Relaxed crystal structures

Sc2SiSe (Cmcm), relaxed in r2SCAN:
{"group": "Cmcm", "cell": {"a": 3.878, "b": 21.015, "c": 3.761}, "sites": [["Sc", "4c", 0, 0.0635, 0.25], ["Sc", "4c", 0, 0.3302, 0.25], ["Si", "4c", 0, 0.4599, 0.25], ["Se", "4c", 0, 0.1919, 0.25]]}

Sc2SiSe (I41/amd), relaxed in r2SCAN:
{"group": "I4_1/amd", "origin": 2, "cell": {"a": 5.467, "c": 10.988}, "sites": [["Sc", "8e", 0, 0.25, 0.12], ["Si", "4a", 0, 0.75, 0.125], ["Se", "4b", 0, 0.25, 0.375]]}
